Relaxed structures: Fm-3m MgSe(100) on Pm-3m PbTiO3(100)

1 cell of MgSe(100) on 1 of PbTiO3(100), with [01-1] along [010]; the film is strained by +1.9% and +1.9% in the plane and −0.9% along its normal. The learned potential PET-MAD placed the film on the substrate, for up to three pairs of terminations. DFT then relaxed up to 6 Å on each side of the interface, with the rest of the substrate held and the rest of the film rigid, and the same atoms of each slab alone.

The interface (7 Mg, 15 O, 5 Pb, 7 Se and 5 Ti atoms), relaxed in r2SCAN+rVV10:
39
Lattice="3.9296 0 0 0 3.9296 0 0 0 50.4" pbc="T T F"
Pb 0.438 0.048 7.029
O 1.829 1.958 7.014
O 3.89 1.934 8.936
Ti 2.093 1.986 8.889
O 1.842 3.921 8.898
Pb 0.21 0.032 10.943
O 1.879 1.951 10.911
O 1.965 0 12.872
O 0 1.965 12.872
Ti 1.965 1.965 12.872
Pb 0 0 14.837
O 1.965 1.965 14.837
O 1.965 0 16.801
O 0 1.965 16.801
Ti 1.965 1.965 16.801
Pb 0 0 18.766
O 1.965 1.965 18.766
O 3.898 1.925 20.731
Ti 2.029 2.033 20.711
O 1.919 3.904 20.708
Pb 0.143 0.152 22.737
O 1.9 1.908 22.706
O 1.96 3.866 24.471
Ti 2.04 2.089 24.62
O 3.908 1.726 24.901
Mg 3.925 0.858 26.966
Se 1.943 2.72 27.24
Se 3.916 0.663 29.831
Mg 1.953 2.613 29.91
Mg 3.918 0.687 32.567
Se 1.953 2.652 32.567
Se 3.918 0.687 35.269
Mg 1.953 2.652 35.269
Mg 3.918 0.687 37.97
Se 1.953 2.652 37.97
Se 3.917 0.683 40.633
Mg 1.958 2.654 40.729
Mg 3.92 0.686 43.24
Se 1.955 2.646 43.443

The strained slab of Fm-3m MgSe(100) alone (7 Mg and 7 Se atoms), relaxed in r2SCAN+rVV10:
14
Lattice="3.9296 0 0 0 3.9296 0 0 0 30.24" pbc="T T F"
Se 1.96 2.74 6.923
Mg 3.925 0.776 7.147
Se 3.926 0.776 9.743
Mg 1.961 2.741 9.656
Mg 3.926 0.777 12.418
Se 1.961 2.741 12.418
Se 3.926 0.777 15.12
Mg 1.961 2.741 15.12
Mg 3.926 0.777 17.822
Se 1.961 2.741 17.822
Se 3.926 0.773 20.484
Mg 1.966 2.744 20.581
Mg 3.929 0.776 23.091
Se 1.963 2.736 23.294

The interface (7 Mg, 15 O, 5 Pb, 7 Se and 5 Ti atoms), relaxed in r2SCAN+rVV10:
39
Lattice="3.9296 0 0 0 3.9296 0 0 0 50.4" pbc="T T F"
O 2.028 0.051 6.972
O 0.057 2.022 6.968
Ti 1.885 1.895 7.112
Pb 3.807 3.829 8.803
O 2.018 2.011 8.936
O 2.021 0.035 10.936
O 0.043 2.012 10.935
Ti 1.895 1.903 10.957
Pb 0 0 12.877
O 1.965 1.965 12.877
O 1.965 0 14.842
O 0 1.965 14.842
Ti 1.965 1.965 14.842
Pb 0 0 16.807
O 1.965 1.965 16.807
O 1.965 0 18.771
O 0 1.965 18.771
Ti 1.965 1.965 18.771
O 1.927 2.011 20.73
Pb 0.081 3.83 20.692
O 1.938 0.028 22.668
Ti 2.021 1.9 22.725
O 3.905 1.996 22.668
Pb 0.08 3.837 24.461
O 1.908 2.031 24.72
Mg 1.952 1.979 26.864
Se 3.906 0.027 27.277
Se 1.952 1.978 29.834
Mg 3.919 0.01 29.944
Se 3.917 0.013 32.584
Mg 1.952 1.977 32.584
Mg 3.917 0.013 35.286
Se 1.952 1.977 35.286
Se 3.917 0.013 37.987
Mg 1.952 1.977 37.987
Mg 3.922 0.015 40.746
Se 1.952 1.974 40.65
Mg 1.955 1.977 43.257
Se 3.919 0.007 43.46
